Relaxed structures: Si/Ge0.9375Sn0.0625 on Si0.25Ge0.75(001)

Each layer is strained to the substrate's lattice, and an alloy is one quasirandom cell.

A superlattice of the two layers (Ge46Si48Sn2), relaxed in r2SCAN:
96
Lattice="7.9139 0 0 0 7.9139 0 0 0 33.3028" pbc="T T T"
Si 3.96 3.959 0.646
Si 3.963 -0.001 0.655
Si -0.001 3.969 0.665
Si 7.91 7.904 0.674
Si 1.984 3.962 1.979
Si 5.932 3.962 1.982
Si 1.984 7.91 1.982
Si 5.932 7.91 1.991
Si 1.981 1.98 3.308
Si 5.935 1.981 3.311
Si 1.984 5.935 3.315
Si 5.932 5.934 3.32
Si 0.002 1.979 4.638
Si 3.957 1.979 4.641
Si 0.002 5.935 4.641
Si 3.957 5.935 4.65
Si 0.001 0.001 5.969
Si 3.957 0.002 5.973
Si 0.001 3.956 5.97
Si 3.957 3.955 5.974
Si 1.978 0.001 7.301
Si 5.937 0.001 7.301
Si 1.978 3.956 7.301
Si 5.937 3.956 7.301
Si 1.978 1.979 8.63
Si 5.937 1.979 8.631
Si 1.979 5.935 8.629
Si 5.936 5.935 8.63
Si 0.001 1.979 9.959
Si 3.957 1.979 9.959
Si 0.001 5.934 9.959
Si 3.957 5.934 9.959
Si 0.002 0 11.286
Si 3.956 0 11.287
Si 0.001 3.956 11.29
Si 3.957 3.956 11.291
Si 1.978 0 12.619
Si 5.936 0 12.611
Si 1.978 3.956 12.622
Si 5.936 3.956 12.619
Si 5.936 1.973 13.945
Si 1.976 5.936 13.949
Si 5.937 5.94 13.941
Si 1.977 1.976 13.953
Si 3.961 1.973 15.272
Si 7.909 1.973 15.276
Si 3.961 5.939 15.264
Si 7.909 5.939 15.272
Ge 3.969 3.962 16.631
Ge 7.901 3.958 16.641
Ge 3.957 7.907 16.651
Ge 7.912 7.911 16.661
Ge 1.983 3.961 18.041
Ge 5.929 3.961 18.092
Ge 1.983 7.908 18.094
Ge 5.93 7.908 18.098
Ge 1.991 2.005 19.48
Ge 5.922 1.979 19.519
Ge 1.978 5.906 19.502
Ge 5.932 5.933 19.54
Ge 0.018 2 20.901
Ge 3.937 1.997 20.954
Ge 0.017 5.913 20.955
Ge 3.936 5.913 20.959
Ge 0.079 0.028 22.305
Ge 3.868 0 22.347
Ge 0 3.926 22.396
Ge 3.955 3.953 22.436
Ge 1.953 0.025 23.838
Sn 5.95 0.02 23.859
Ge 1.958 3.938 23.853
Ge 5.954 3.927 23.865
Ge 1.895 5.94 25.238
Ge 1.975 1.982 25.333
Ge 6.031 5.84 25.333
Ge 5.93 2.063 25.427
Ge 0.019 1.999 26.812
Ge 3.931 2.004 26.827
Ge 0.03 5.917 26.801
Sn 3.938 5.922 26.807
Ge 0.004 0.002 28.23
Ge 3.958 0.089 28.318
Ge 0.031 3.958 28.269
Ge 3.929 3.878 28.36
Ge 1.96 0.021 29.711
Ge 5.958 0.021 29.706
Ge 5.958 3.941 29.71
Ge 1.957 3.939 29.765
Ge 1.977 5.949 31.143
Ge 5.938 5.939 31.124
Ge 1.952 1.966 31.184
Ge 5.965 1.98 31.161
Ge 3.964 1.975 32.576
Ge 7.91 1.974 32.627
Ge 3.963 5.941 32.572
Ge 7.91 5.942 32.577
